Relaxed crystal structures

CaNb4O6 (P4/mmm), relaxed in r2SCAN:
{"group": "P4/mmm", "cell": {"a": 4.164, "c": 8.003}, "sites": [["Ca", "1a", 0, 0, 0], ["Nb", "2e", 0, 0.5, 0.5], ["Nb", "2h", 0.5, 0.5, 0.2498], ["O", "1b", 0, 0, 0.5], ["O", "1c", 0.5, 0.5, 0], ["O", "4i", 0, 0.5, 0.2327]]}

Ba4RhO6 (I4/mmm), relaxed in r2SCAN:
{"group": "I4/mmm", "cell": {"a": 3.984, "c": 24.274}, "sites": [["Ba", "4e", 0, 0, 0.1941], ["Ba", "4e", 0, 0, 0.4203], ["Rh", "2a", 0, 0, 0], ["O", "4c", 0, 0.5, 0], ["O", "4e", 0, 0, 0.0847], ["O", "4e", 0, 0, 0.3051]]}
